Relaxed structures from a DFT study of Ge on Al's site in Al7BN8 (Cm)

They can include metastable forms and reference structures, such as a clean host or a free molecule. Learned potentials proposed many of the starting structures, and made any amorphous part.

A periodic cell (Al104B15GeN120, charge -3), relaxed in r2SCAN:
240
Lattice="9.7746 -9.1373 5.2844 -9.7746 -9.1373 -5.2844 4.8652 -9.1373 -10.5552" pbc="T T T"
Ge -5.016 -17.073 -13.192
Al 0.04 -13.714 -13.152
N -1.764 -19.718 -13.08
N -1.783 -16.905 -13.075
N 0.852 -21.331 -12.298
N 0.701 -18.285 -12.276
N -4.299 -15.377 -12.347
Al -2.43 -15.302 -12.3
N 0.823 -15.234 -12.306
B -2.322 -18.334 -12.217
N 3.008 -21.321 -10.696
N 2.982 -15.234 -10.704
N -1.924 -12.201 -10.699
N -1.8 -18.289 -10.63
Al -4.926 -15.276 -10.596
N -1.768 -15.25 -10.569
Al 0.114 -15.244 -10.559
Al -0.024 -12.194 -10.576
N 3.124 -12.187 -10.565
N 3.122 -24.362 -10.549
Al 0.131 -21.316 -10.549
Al 0.062 -18.282 -10.546
N 3.139 -18.268 -10.527
Al 4.848 -9.153 -10.516
N 5.534 -25.914 -9.655
Al 2.494 -22.862 -9.66
N 5.492 -22.829 -9.65
N 5.496 -19.826 -9.65
Al -2.378 -16.743 -9.654
N -4.285 -13.762 -9.677
Al -2.405 -13.763 -9.675
N 0.596 -13.694 -9.668
Al 2.483 -13.688 -9.678
N 0.586 -10.689 -9.676
Al 2.473 -10.696 -9.669
N 0.654 -19.789 -9.633
Al 2.527 -19.775 -9.65
N 0.635 -16.766 -9.633
Al 2.51 -16.772 -9.637
N -4.258 -16.736 -9.647
N 5.487 -16.711 -9.626
N 5.501 -13.725 -9.636
N 5.513 -10.647 -9.626
Al 4.927 -22.924 -7.882
Al 0.081 -19.798 -7.863
Al 4.969 -19.807 -7.87
Al 9.819 -19.819 -7.874
Al 0.077 -16.74 -7.859
Al -4.8 -13.706 -7.882
Al 0.062 -13.732 -7.882
Al 4.938 -13.67 -7.854
N 3.03 -13.642 -7.876
N 2.965 -10.88 -7.854
Al -4.8 -10.673 -7.869
Al 0.086 -10.643 -7.879
N 3.014 -22.906 -7.818
N 7.891 -22.749 -7.812
N 7.904 -19.945 -7.825
N 3.054 -19.661 -7.8
N 3.042 -16.879 -7.786
Al 4.955 -16.757 -7.849
N -1.842 -16.634 -7.806
N 7.922 -16.621 -7.793
N -1.856 -13.849 -7.83
N 7.924 -13.826 -7.792
N -6.72 -10.803 -7.8
Al 4.891 -10.59 -7.847
N -1.841 -10.533 -7.826
N 2.776 -7.264 -7.823
N 0.766 -12.202 -7.069
B 2.435 -12.18 -7.083
Al 2.591 -9.119 -7.067
N 5.69 -21.369 -7.032
B 7.321 -21.36 -7.02
N 0.66 -21.299 -6.988
Al 2.499 -21.293 -6.982
N 10.409 -21.333 -7.011
N 0.83 -18.27 -7.017
B 2.469 -18.262 -7
N 5.543 -18.287 -7.004
Al 7.381 -18.286 -7.004
N 10.567 -18.281 -7.031
N -4.057 -15.238 -7.027
B -2.425 -15.238 -7.015
N 0.658 -15.232 -6.999
Al 2.504 -15.213 -6.966
N 5.704 -15.224 -7.018
B 7.333 -15.219 -6.989
N 10.433 -15.226 -7.004
B -7.292 -12.183 -7.009
N -4.205 -12.192 -7.016
Al -2.357 -12.187 -7
N 5.515 -12.155 -6.99
Al 7.356 -12.171 -6.971
N -4.048 -9.138 -7.03
B -2.412 -9.13 -7.018
N 0.697 -9.134 -7.027
N 5.949 -9.241 -6.914
N 2.932 -12.2 -5.608
N 2.985 -18.267 -5.399
N 12.718 -18.264 -5.417
N -1.886 -15.23 -5.411
N 7.863 -15.223 -5.405
N -6.759 -12.184 -5.403
N -1.864 -9.138 -5.425
N 2.959 -6.078 -5.38
N 3.131 -21.313 -5.253
Al 5.005 -21.338 -5.271
Al 0.134 -18.272 -5.261
Al 4.883 -18.277 -5.283
N 8 -18.284 -5.273
Al 9.873 -18.278 -5.275
Al 0.028 -15.218 -5.271
Al 5.002 -15.226 -5.257
Al 9.751 -15.214 -5.292
Al -4.858 -12.184 -5.292
N -1.719 -12.19 -5.277
Al 0.182 -12.19 -5.277
N 8.034 -12.184 -5.255
N 3.161 -9.167 -5.279
Al 5.044 -9.16 -5.256
Al -4.732 -9.148 -5.269
Al 0.055 -9.149 -5.304
Al 0.117 -6.075 -5.25
N 3.131 -15.198 -5.235
Al 4.809 -12.18 -5.236
N -6.609 -9.165 -5.248
N 0.622 -19.815 -4.351
Al 2.503 -19.82 -4.36
N 5.496 -19.787 -4.371
Al 7.379 -19.776 -4.378
Al -2.379 -16.784 -4.386
N 5.503 -16.784 -4.367
Al 7.386 -16.782 -4.372
N 0.616 -16.732 -4.352
N 10.33 -16.722 -4.39
Al 12.205 -16.692 -4.379
N -4.244 -13.682 -4.368
Al -2.353 -13.672 -4.376
N 0.642 -13.73 -4.361
N 5.508 -13.7 -4.377
Al 7.361 -13.666 -4.37
N 10.386 -13.725 -4.363
N -4.214 -10.692 -4.378
Al -2.33 -10.693 -4.385
N 5.533 -10.68 -4.354
Al 7.394 -10.695 -4.355
N 0.649 -10.639 -4.376
Al 2.507 -7.667 -4.386
N -4.238 -7.599 -4.38
Al -2.362 -7.59 -4.392
N 0.618 -7.633 -4.372
Al 2.5 -4.54 -4.362
Al 2.504 -16.697 -4.35
Al 2.57 -13.611 -4.292
Al 2.575 -10.75 -4.32
Al -7.251 -10.644 -4.343
Al -7.232 -7.675 -4.338
N 0.618 -4.532 -4.347
Al 0.072 -16.789 -2.571
Al 4.957 -16.734 -2.583
Al 9.872 -16.746 -2.578
Al -4.795 -13.71 -2.591
Al 0.137 -13.709 -2.583
Al 4.858 -13.651 -2.616
Al 9.816 -13.653 -2.587
Al -4.74 -10.664 -2.594
Al 0.145 -10.664 -2.593
Al 4.857 -10.722 -2.613
Al -4.759 -7.64 -2.596
Al 0.086 -7.583 -2.591
Al 4.954 -7.645 -2.59
Al 0.078 -4.568 -2.576
N -1.848 -16.884 -2.539
N 7.935 -16.873 -2.527
N 3.046 -16.718 -2.514
N -1.806 -13.584 -2.533
N 7.923 -13.563 -2.531
N -1.796 -10.785 -2.535
N 7.952 -10.785 -2.519
N 3.044 -7.662 -2.53
N -1.828 -7.483 -2.542
N -1.839 -4.694 -2.534
N 3.056 -4.419 -2.517
N 2.983 -14.066 -2.417
N 2.981 -10.305 -2.429
Al 2.604 -12.185 -1.913
B 12.119 -15.163 -1.781
N 0.654 -18.296 -1.69
Al 2.502 -18.313 -1.683
N 0.8 -15.283 -1.719
B 2.46 -15.3 -1.695
Al -2.36 -15.223 -1.724
N 5.539 -15.204 -1.743
Al 7.378 -15.211 -1.718
N 10.504 -15.157 -1.721
B -2.382 -12.192 -1.731
N 0.717 -12.185 -1.742
N 5.755 -12.185 -1.719
B 7.337 -12.184 -1.726
N 5.533 -9.168 -1.735
Al 7.369 -9.157 -1.715
Al -2.326 -9.141 -1.715
N 0.8 -9.088 -1.726
B 2.457 -9.069 -1.716
B -2.413 -6.092 -1.736
N 0.67 -6.072 -1.715
Al 2.513 -6.059 -1.706
Al -2.388 -3.05 -1.725
N 0.834 -3.043 -1.732
N 3.001 -15.284 -0.074
N 3.147 -12.191 -0.053
N 7.887 -12.184 -0.101
N 2.984 -9.091 -0.073
Al 0.135 -15.242 0.022
Al 4.894 -15.236 -0.021
N 8.016 -15.22 0.017
Al 0.051 -12.19 -0.037
Al 5.016 -12.189 0
Al 9.776 -12.177 0.013
Al 0.151 -9.125 0.023
Al 4.879 -9.139 -0.018
N 8.029 -9.142 0.013
Al 0.013 -6.08 0.001
N 3.15 -6.075 0.027
Al 5.029 -6.09 0.014
Al 0.142 -3.041 0.029
Al 2.513 -13.684 0.859
N 5.5 -13.736 0.918
Al 7.379 -13.737 0.909
Al 2.516 -10.703 0.855
N 5.502 -10.637 0.912
Al 7.381 -10.629 0.903
Al 2.506 -7.562 0.928
N 5.515 -7.639 0.909
Al 2.512 -4.587 0.919
Al 9.848 -10.653 2.711
N 7.926 -10.536 2.75
Al 4.974 -7.6 2.687
B 7.342 -9.14 3.551

A periodic cell (Al104B15GeN120, charge -2, atomic moments summing to 0.4 μB), relaxed in r2SCAN:
240
Lattice="9.7746 -9.1373 5.2844 -9.7746 -9.1373 -5.2844 4.8652 -9.1373 -10.5552" pbc="T T T"
N -1.677 -16.408 -13.335
Al 0.06 -22.853 -13.14
Ge -5.07 -16.874 -13.115
Al 0.025 -13.693 -13.121
N -1.755 -19.798 -13.028
N 0.83 -21.326 -12.287
N 0.648 -18.233 -12.296
N -4.284 -15.233 -12.306
Al -2.42 -15.16 -12.31
N 0.865 -15.193 -12.283
B -2.439 -18.854 -11.957
N 2.974 -21.318 -10.686
N 2.986 -15.21 -10.67
N -1.917 -12.173 -10.669
N -1.812 -18.372 -10.594
Al 0.048 -18.278 -10.556
Al -4.924 -15.242 -10.575
N -1.769 -15.236 -10.564
Al 0.114 -15.225 -10.554
Al -0.012 -12.168 -10.551
N 3.101 -24.366 -10.543
Al 0.109 -21.316 -10.537
N 3.119 -18.263 -10.541
N 3.119 -12.143 -10.513
Al 4.832 -9.124 -10.51
Al -2.39 -16.751 -9.694
N -4.27 -16.746 -9.665
N -4.282 -13.736 -9.652
Al -2.4 -13.745 -9.662
N 5.476 -25.873 -9.639
Al 2.468 -22.873 -9.647
N 5.478 -22.806 -9.635
N 0.632 -19.783 -9.631
Al 2.501 -19.765 -9.646
N 5.474 -19.812 -9.637
N 0.615 -16.764 -9.639
Al 2.493 -16.764 -9.647
N 5.483 -16.723 -9.637
N 0.595 -13.679 -9.642
Al 2.481 -13.651 -9.641
N 5.491 -13.729 -9.638
N 0.607 -10.674 -9.639
Al 2.507 -10.606 -9.592
N 5.496 -10.626 -9.602
Al 4.91 -22.841 -7.864
Al 0.059 -19.791 -7.86
Al 4.943 -19.78 -7.853
Al 9.818 -19.801 -7.857
Al 4.943 -16.773 -7.857
Al 0.057 -16.736 -7.868
Al 9.827 -16.736 -7.86
Al -4.814 -13.687 -7.871
Al 0.063 -13.72 -7.863
Al 4.922 -13.74 -7.865
Al -4.813 -10.662 -7.853
Al 0.094 -10.633 -7.857
N 2.997 -22.857 -7.808
N 7.88 -22.605 -7.771
N 7.904 -19.887 -7.805
N 3.028 -19.639 -7.795
N 3.028 -16.884 -7.799
N -1.859 -16.632 -7.827
N 7.911 -16.629 -7.802
N 7.92 -13.872 -7.798
N -1.858 -13.836 -7.812
N 3.016 -13.638 -7.808
N -6.731 -10.767 -7.784
Al 4.904 -10.693 -7.826
N -1.839 -10.529 -7.802
N 2.794 -7.178 -7.822
N 3.006 -10.931 -7.733
Al 2.589 -9.086 -7.133
N 0.636 -21.285 -6.978
Al 2.477 -21.263 -6.965
N 5.679 -21.307 -7.012
B 7.327 -21.307 -7.013
N 10.413 -21.308 -6.989
N 0.809 -18.262 -7.016
B 2.451 -18.265 -7.007
N 5.532 -18.274 -6.987
Al 7.373 -18.266 -6.977
N 10.564 -18.268 -7.032
N 5.696 -15.258 -7.014
N -4.072 -15.229 -7.033
B -2.439 -15.224 -7.021
N 0.641 -15.236 -6.993
Al 2.483 -15.246 -6.98
B 7.329 -15.247 -7.004
N 10.416 -15.226 -6.994
N 5.515 -12.273 -6.995
Al 7.35 -12.27 -6.96
B -7.314 -12.162 -6.978
N -4.223 -12.18 -6.999
Al -2.378 -12.178 -6.991
N 0.793 -12.198 -7.013
B 2.446 -12.195 -6.996
N -4.059 -9.135 -7.015
B -2.415 -9.13 -6.999
N 0.699 -9.118 -7.018
N 5.962 -9.63 -6.737
N 12.72 -18.26 -5.516
N 2.975 -18.268 -5.394
N -1.914 -15.225 -5.417
N 7.851 -15.236 -5.398
N -6.782 -12.162 -5.379
N 2.966 -12.204 -5.377
N -1.866 -9.137 -5.417
N 2.96 -6.044 -5.352
Al 5.004 -21.316 -5.255
Al 0.121 -18.266 -5.256
Al 4.877 -18.273 -5.268
N 8.006 -18.277 -5.254
Al 9.888 -18.275 -5.261
Al -0.014 -15.229 -5.278
N 3.126 -15.237 -5.254
Al 5.006 -15.239 -5.255
Al 9.75 -15.222 -5.277
Al -4.884 -12.171 -5.28
N -1.75 -12.184 -5.262
Al 0.128 -12.183 -5.262
Al 4.867 -12.2 -5.274
Al 4.989 -9.174 -5.251
Al -4.747 -9.123 -5.251
Al 0.037 -9.128 -5.309
N 3.118 -9.127 -5.304
N 3.125 -21.294 -5.24
N 8.003 -12.21 -5.234
N -6.631 -9.114 -5.224
Al 0.12 -6.052 -5.237
Al 7.379 -19.765 -4.357
Al -2.396 -16.774 -4.382
Al 7.389 -16.787 -4.352
Al 12.224 -16.755 -4.359
N 0.609 -16.723 -4.355
Al 2.491 -16.721 -4.356
N 10.336 -16.721 -4.376
N -4.273 -13.676 -4.366
Al -2.39 -13.67 -4.373
N 0.603 -13.734 -4.36
Al 2.488 -13.74 -4.367
Al 7.36 -13.697 -4.351
N -4.247 -10.679 -4.368
Al -2.366 -10.678 -4.383
N 0.614 -10.632 -4.367
Al 2.498 -10.618 -4.398
Al -7.271 -7.562 -4.389
N -4.191 -7.589 -4.403
Al -2.343 -7.582 -4.383
N 0.61 -7.622 -4.37
Al 2.493 -7.632 -4.403
N 0.61 -19.804 -4.343
Al 2.491 -19.811 -4.345
N 5.494 -19.771 -4.348
N 5.501 -16.781 -4.349
N 5.488 -13.7 -4.347
N 10.36 -13.722 -4.349
N 5.46 -10.726 -4.288
Al 7.342 -10.745 -4.305
Al -7.266 -10.603 -4.313
N 0.612 -4.51 -4.332
Al 2.493 -4.513 -4.345
N -1.846 -16.855 -2.56
Al 0.07 -16.756 -2.571
Al 4.961 -16.737 -2.57
Al 9.877 -16.733 -2.572
Al 0.069 -13.689 -2.584
Al 4.952 -13.716 -2.571
Al 9.801 -13.644 -2.573
Al 0.078 -10.659 -2.591
Al -4.74 -10.65 -2.579
Al 0.087 -7.589 -2.59
Al 4.959 -7.629 -2.601
Al -4.771 -7.543 -2.634
Al 0.08 -4.554 -2.56
N 7.935 -16.869 -2.508
N 3.043 -16.63 -2.523
N 3.034 -13.813 -2.538
N -1.844 -13.575 -2.53
N 7.897 -13.565 -2.509
N -1.839 -10.769 -2.53
N 7.916 -10.797 -2.49
Al 4.93 -10.656 -2.542
N 3.02 -10.518 -2.522
N 3.04 -7.736 -2.537
N -1.817 -7.475 -2.528
N -1.83 -4.666 -2.506
N 3.045 -4.419 -2.501
B 12.127 -15.103 -1.775
N 0.657 -18.26 -1.685
Al 2.5 -18.26 -1.67
Al -2.382 -15.229 -1.712
N 0.812 -15.214 -1.742
B 2.46 -15.197 -1.717
N 5.548 -15.224 -1.708
Al 7.391 -15.224 -1.687
N 10.507 -15.139 -1.709
B -2.419 -12.189 -1.716
N 0.655 -12.173 -1.723
Al 2.495 -12.175 -1.711
N 5.693 -12.188 -1.707
B 7.326 -12.185 -1.695
Al -2.373 -9.11 -1.721
N 0.823 -9.126 -1.743
B 2.453 -9.133 -1.733
N 5.538 -9.132 -1.71
Al 7.378 -9.134 -1.707
B -2.415 -6.05 -1.706
N 0.671 -6.08 -1.718
Al 2.511 -6.084 -1.713
Al -2.384 -3.018 -1.687
N 0.83 -3.024 -1.713
N 2.976 -15.189 -0.203
N 7.857 -12.183 -0.104
N 2.979 -9.128 -0.123
Al 0.107 -15.207 0.018
Al 4.877 -15.238 0.014
N 8.026 -15.203 0.04
Al 0.003 -12.178 -0.004
N 3.123 -12.173 0.021
Al 4.999 -12.187 0.04
Al 9.757 -12.165 0.024
Al 0.132 -9.128 0.012
Al 4.877 -9.13 0.003
N 8.017 -9.132 0.017
Al 0.009 -6.082 -0.003
N 3.14 -6.087 0.018
Al 5.016 -6.086 0.013
Al 0.131 -3.025 0.046
Al 2.499 -13.676 0.92
N 5.481 -13.731 0.941
Al 7.369 -13.731 0.941
Al 2.494 -10.681 0.913
N 5.492 -10.63 0.919
Al 7.374 -10.625 0.91
Al 2.5 -7.577 0.91
N 5.497 -7.631 0.914
Al 2.503 -4.594 0.914
Al 9.844 -10.629 2.723
N 7.928 -10.536 2.733
B 7.348 -9.133 3.538

A periodic cell (Al41B6GeN48, charge -1), relaxed in r2SCAN:
96
Lattice="9.7657 0 0.0055 4.8829 -9.1373 0.0027 -0.0177 0 -10.5579" pbc="T T T"
N 8.02 -3.061 -10.551
Al 5.01 -6.087 -10.55
N 12.899 -6.091 -10.549
Al 9.898 -3.051 -10.531
N 3.143 -0.017 -10.538
Al 5.015 -0.017 -10.546
Al 9.744 -0.01 -10.514
N 5.552 -7.617 -9.676
N 10.355 -7.593 -9.662
Al 12.23 -7.571 -9.655
Al 7.366 -4.549 -9.65
N 5.51 -1.562 -9.656
Al 7.423 -7.659 -9.629
Al 2.484 -4.601 -9.647
N 5.485 -4.55 -9.645
N 10.368 -4.601 -9.635
Al 7.391 -1.569 -9.645
Al 2.507 -1.499 -9.628
N 10.397 -1.516 -9.636
Ge 4.754 -7.926 -7.939
Al 9.893 -7.621 -7.85
Al 4.916 -4.65 -7.87
Al 9.79 -4.524 -7.857
Al 5.013 -1.543 -7.86
Al 9.768 -1.434 -7.866
N 7.983 -7.774 -7.794
N 12.587 -7.269 -7.79
N 3.005 -4.642 -7.808
N 7.879 -4.507 -7.806
N 7.852 -1.788 -7.787
N 3.113 -1.417 -7.801
Al 12.373 -9.121 -7.084
N 5.477 -6.247 -7.066
Al 7.353 -6.173 -7.004
N 10.513 -6.028 -6.998
B 12.129 -6.008 -7.027
N 5.684 -3.121 -7.018
B 7.31 -3.099 -7.024
Al 2.482 -3.011 -6.991
N 10.397 -3 -7.017
B 2.565 -0.04 -6.968
N 5.611 -0.016 -7.012
N 1.032 -0.086 -6.926
N 12.737 -6.071 -5.386
N 7.867 -3.078 -5.395
N 3.077 -0.013 -5.358
Al 4.866 -6.139 -5.31
N 7.992 -6.115 -5.264
Al 9.869 -6.086 -5.255
Al 5.006 -3.071 -5.271
N 3.129 -3.047 -5.258
Al 9.766 -3.046 -5.292
Al 0.178 -0.02 -5.256
Al 4.952 -0.012 -5.291
N 8.061 -0.002 -5.297
Al 7.4 -7.608 -4.362
N 10.402 -7.634 -4.366
Al 12.28 -7.645 -4.399
N 5.492 -4.629 -4.384
Al 7.375 -4.62 -4.379
Al 2.492 -4.539 -4.373
N 10.374 -4.543 -4.354
Al 2.522 -1.555 -4.363
N 5.531 -1.525 -4.372
Al 7.41 -1.503 -4.403
N 5.516 -7.608 -4.35
N 10.402 -1.565 -4.338
Al 4.967 -7.642 -2.578
Al 9.856 -7.613 -2.589
Al 4.965 -4.572 -2.6
Al 9.844 -4.584 -2.581
Al 4.977 -1.543 -2.597
Al 9.854 -1.516 -2.569
N 12.815 -7.748 -2.539
N 7.937 -7.502 -2.516
N 7.926 -4.71 -2.529
N 3.048 -4.444 -2.529
N 3.058 -1.657 -2.52
N 7.938 -1.408 -2.541
N 5.717 -0.008 -1.753
N 5.716 -6.099 -1.746
B 7.353 -6.102 -1.722
N 10.439 -6.097 -1.723
Al 12.28 -6.099 -1.718
B 2.473 -3.054 -1.718
N 5.555 -3.059 -1.732
Al 7.396 -3.054 -1.718
N 10.602 -3.055 -1.733
N 0.666 -0.008 -1.698
Al 2.509 -0.013 -1.695
B 7.352 -0.007 -1.731
N 7.863 0 -0.155
N 7.88 -6.096 -0.132
N 2.997 -3.053 -0.128
Al 9.771 -6.09 -0.006
Al 4.895 -3.054 -0.009

A periodic cell (Al41B6GeN48, charge +1), relaxed in HSE06:
96
Lattice="9.7657 0 0.0055 4.8829 -9.1373 0.0027 -0.0177 0 -10.5579" pbc="T T T"
Al 5.003 -6.073 -10.546
N 12.896 -6.098 -10.527
N 8.011 -3.048 -10.532
Al 9.89 -3.048 -10.535
N 3.125 -0.002 -10.536
Al 5.005 -0.006 -10.538
Al 12.236 -7.592 -9.673
N 5.492 -7.64 -9.616
Al 7.406 -7.646 -9.646
N 10.366 -7.59 -9.627
Al 2.484 -4.603 -9.647
N 10.37 -4.595 -9.628
N 5.488 -4.544 -9.631
Al 7.374 -4.536 -9.643
N 5.481 -1.552 -9.632
Al 7.362 -1.564 -9.646
Al 2.489 -1.491 -9.645
N 10.37 -1.494 -9.628
Ge 4.938 -7.608 -7.856
Al 4.946 -4.56 -7.864
Al 9.838 -4.556 -7.852
Al 9.817 -1.558 -7.864
Al 4.951 -1.512 -7.855
N 7.915 -7.747 -7.791
Al 9.839 -7.624 -7.849
N 12.819 -7.512 -7.804
N 3.033 -4.704 -7.788
N 7.913 -4.444 -7.79
N 7.909 -1.666 -7.795
N 3.026 -1.378 -7.789
N 5.684 -9.12 -7.022
B 7.373 -9.13 -6.999
N 10.424 -9.135 -6.992
N 5.539 -6.108 -7.001
Al 7.407 -6.091 -6.979
N 10.605 -6.092 -7.009
B 12.216 -6.046 -6.964
N 5.705 -3.053 -7.009
B 7.334 -3.053 -6.987
Al 2.498 -3.038 -6.975
N 10.424 -3.042 -6.986
Al 7.371 -0.036 -6.969
N 7.851 -9.136 -5.417
N 12.743 -6.089 -5.406
N 7.855 -3.046 -5.402
Al 4.869 -6.089 -5.253
N 8.016 -6.091 -5.255
N 3.135 -3.045 -5.254
Al 5.012 -3.043 -5.251
Al 9.755 -3.048 -5.27
Al 4.874 0 -5.276
N 8.016 0 -5.255
Al 9.897 -6.091 -5.248
Al 0.119 -0.002 -5.234
N 5.495 -7.587 -4.359
Al 7.381 -7.581 -4.362
N 10.372 -7.64 -4.353
Al 12.251 -7.65 -4.359
N 5.498 -4.597 -4.36
Al 7.383 -4.601 -4.358
Al 2.492 -4.529 -4.359
N 10.377 -4.543 -4.351
Al 2.497 -1.557 -4.364
N 5.492 -1.494 -4.356
Al 7.373 -1.492 -4.358
N 10.379 -1.548 -4.355
Al 4.957 -7.626 -2.576
Al 9.845 -7.603 -2.57
Al 4.962 -4.556 -2.576
Al 9.843 -4.581 -2.57
Al 4.96 -1.536 -2.574
Al 9.846 -1.511 -2.571
N 12.805 -7.747 -2.516
N 7.924 -7.484 -2.516
N 7.922 -4.705 -2.513
N 3.043 -4.439 -2.516
N 3.039 -1.655 -2.518
N 7.925 -1.391 -2.516
N 5.551 -9.131 -1.707
N 5.716 -6.096 -1.732
B 7.347 -6.094 -1.725
N 10.433 -6.092 -1.706
Al 12.272 -6.091 -1.701
B 2.459 -3.046 -1.722
N 5.55 -3.047 -1.712
Al 7.39 -3.047 -1.7
N 10.599 -3.044 -1.732
Al 2.51 -0.001 -1.706
N 5.717 -0.001 -1.735
B 7.34 -0.005 -1.73
N 7.864 -6.095 -0.121
N 2.981 -3.048 -0.122
N 7.865 -0.005 -0.123
Al 9.767 -6.088 0.004
Al 4.881 -3.046 -0.001
Al 9.755 -0.021 -0.005

A periodic cell (Al41B6GeN48, charge -1), relaxed in HSE06:
96
Lattice="9.7657 0 0.0055 4.8829 -9.1373 0.0027 -0.0177 0 -10.5579" pbc="T T T"
Al 4.852 -3.047 -10.55
Al 4.868 -9.136 -10.518
N 7.989 -9.134 -10.507
N 8.002 -3.042 -10.532
Al 9.882 -3.046 -10.495
Al 4.986 -0.006 -10.54
N 5.478 -7.592 -9.663
Al 7.379 -7.569 -9.683
N 10.38 -7.593 -9.713
Al 12.213 -7.553 -9.711
Al 2.455 -4.603 -9.639
N 10.334 -4.615 -9.625
N 5.474 -4.54 -9.637
Al 7.358 -4.541 -9.642
N 5.482 -1.551 -9.64
Al 7.366 -1.553 -9.637
Al 2.491 -1.478 -9.579
N 10.377 -1.495 -9.591
N 8.078 -7.314 -8.057
Ge 4.758 -7.755 -7.874
Al 9.862 -7.558 -7.911
N 12.594 -7.308 -7.862
Al 4.924 -4.605 -7.863
Al 9.75 -4.584 -7.851
N 3.013 -4.693 -7.804
N 7.846 -4.367 -7.78
N 7.87 -1.66 -7.786
Al 5.015 -1.522 -7.838
Al 9.794 -1.519 -7.81
N 3.127 -1.506 -7.73
B 12.137 -6.042 -7.066
N 10.439 -9.103 -7.015
Al 12.31 -9.073 -7.026
N 5.48 -6.176 -7.036
Al 7.355 -6.061 -7.029
N 10.564 -6.047 -6.992
Al 2.45 -3.113 -6.956
N 5.689 -3.075 -7
B 7.314 -3.053 -7.009
N 10.378 -3.108 -6.999
B 2.46 -0.576 -6.652
N 1.084 -0.483 -6.706
N 12.739 -6.106 -5.374
N 7.856 -3.062 -5.394
Al 4.86 -6.143 -5.287
N 7.986 -6.12 -5.276
Al 9.871 -6.107 -5.262
Al 4.993 -3.069 -5.256
Al 9.755 -3.07 -5.271
N 3.087 -0.114 -5.301
Al 4.951 -0.025 -5.281
N 8.011 -0.011 -5.263
N 3.109 -3.083 -5.23
Al 0.122 -0.068 -5.208
Al 12.26 -7.653 -4.365
N 5.505 -7.634 -4.36
Al 7.39 -7.634 -4.391
N 10.381 -7.65 -4.353
Al 2.478 -4.576 -4.353
N 5.483 -4.628 -4.379
Al 7.367 -4.621 -4.383
Al 7.392 -1.515 -4.368
N 10.362 -4.57 -4.342
Al 2.471 -1.626 -4.287
N 10.349 -1.61 -4.256
N 5.519 -1.535 -4.349
Al 4.962 -7.643 -2.578
Al 9.833 -7.614 -2.58
Al 4.946 -4.566 -2.597
Al 9.83 -4.581 -2.571
Al 4.963 -1.549 -2.577
N 12.803 -7.758 -2.513
N 7.916 -7.509 -2.536
N 7.91 -4.691 -2.544
N 3.031 -4.438 -2.51
N 3.04 -1.681 -2.469
Al 9.821 -1.531 -2.509
N 7.908 -1.393 -2.499
N 5.699 -6.091 -1.764
B 7.335 -6.069 -1.74
N 10.42 -6.097 -1.726
Al 12.258 -6.092 -1.715
N 5.537 -3.064 -1.711
Al 7.377 -3.055 -1.698
N 10.59 -3.063 -1.689
B 2.454 -3.047 -1.682
N 0.659 -0.006 -1.687
Al 2.5 -0.009 -1.682
N 5.706 -0.014 -1.741
B 7.338 -0.013 -1.718
N 7.839 -6.053 -0.223
N 2.971 -3.042 -0.093
N 7.872 -0.002 -0.12
Al 5.008 -6.063 -0.007
Al 9.731 -6.098 -0.014
N 12.902 -6.064 -0.002

A periodic cell (Al41B6GeN48, charge -2, net moment 1 μB), relaxed in HSE06:
96
Lattice="9.7657 0 0.0055 4.8829 -9.1373 0.0027 -0.0177 0 -10.5579" pbc="T T T"
N 7.997 -9.136 -10.505
Al 4.985 -6.079 -10.547
N 12.882 -6.102 -10.543
Al 4.861 -3.045 -10.547
N 7.996 -3.019 -10.52
Al 9.875 -3.047 -10.494
Al 5.003 -0.008 -10.545
Al 9.719 0.001 -10.502
Al 7.38 -7.578 -9.663
N 10.4 -7.603 -9.709
Al 12.251 -7.64 -9.656
N 5.48 -7.604 -9.638
Al 2.458 -4.625 -9.633
N 10.334 -4.617 -9.624
N 5.473 -4.543 -9.637
Al 7.359 -4.528 -9.638
N 5.492 -1.552 -9.643
Al 2.493 -1.482 -9.578
Al 7.395 -1.479 -9.604
N 10.379 -1.504 -9.593
N 8.095 -7.33 -8.043
Al 9.889 -7.553 -7.908
Al 4.923 -4.596 -7.857
Ge 4.703 -7.754 -7.849
N 12.584 -7.207 -7.815
N 3.013 -4.648 -7.8
Al 9.747 -4.578 -7.848
N 7.847 -4.396 -7.779
Al 5.033 -1.518 -7.841
Al 9.77 -1.521 -7.816
N 7.862 -1.766 -7.734
N 3.138 -1.494 -7.734
Al 12.343 -9.081 -7.127
N 10.455 -9.102 -7.023
N 5.487 -6.145 -7.026
Al 7.354 -6.074 -7.026
N 10.557 -6.022 -6.977
B 12.141 -5.987 -7.04
Al 2.447 -3.086 -6.952
N 5.684 -3.08 -6.994
B 7.322 -3.077 -7.007
N 10.377 -3.103 -6.994
B 2.464 -0.567 -6.667
N 1.087 -0.486 -6.725
N 12.74 -6.077 -5.359
N 7.856 -3.087 -5.374
Al 4.86 -6.135 -5.289
N 7.98 -6.122 -5.265
Al 9.863 -6.097 -5.257
Al 4.989 -3.073 -5.256
Al 9.751 -3.067 -5.266
N 3.089 -0.11 -5.307
Al 4.96 -0.023 -5.297
N 7.997 -0.013 -5.304
N 3.104 -3.076 -5.221
Al 0.107 -0.054 -5.242
Al 12.26 -7.651 -4.402
N 5.506 -7.634 -4.364
Al 7.388 -7.638 -4.39
N 10.377 -7.644 -4.364
N 5.478 -4.626 -4.361
Al 7.361 -4.627 -4.367
N 5.514 -1.536 -4.36
Al 7.389 -1.517 -4.4
Al 2.476 -4.567 -4.336
N 10.36 -4.564 -4.328
Al 2.466 -1.614 -4.291
N 10.349 -1.594 -4.268
N 12.801 -7.75 -2.558
Al 4.957 -7.647 -2.583
Al 9.833 -7.616 -2.589
Al 4.943 -4.57 -2.582
Al 9.827 -4.583 -2.559
Al 4.959 -1.551 -2.587
N 7.916 -7.511 -2.534
N 7.906 -4.696 -2.526
N 3.027 -4.441 -2.491
N 3.036 -1.683 -2.47
Al 9.817 -1.526 -2.519
N 7.906 -1.41 -2.546
N 5.697 -6.098 -1.752
N 5.691 -0.016 -1.766
B 7.343 -0.02 -1.764
B 7.335 -6.071 -1.728
N 10.42 -6.103 -1.724
Al 12.261 -6.116 -1.703
B 2.455 -3.053 -1.676
N 5.537 -3.061 -1.712
N 10.586 -3.061 -1.689
Al 7.379 -3.041 -1.692
N 0.658 -0.006 -1.682
Al 2.498 -0.01 -1.676
N 7.859 -0.013 -0.264
N 7.844 -6.058 -0.212
N 2.975 -3.05 -0.092
Al 9.743 -6.111 -0.004
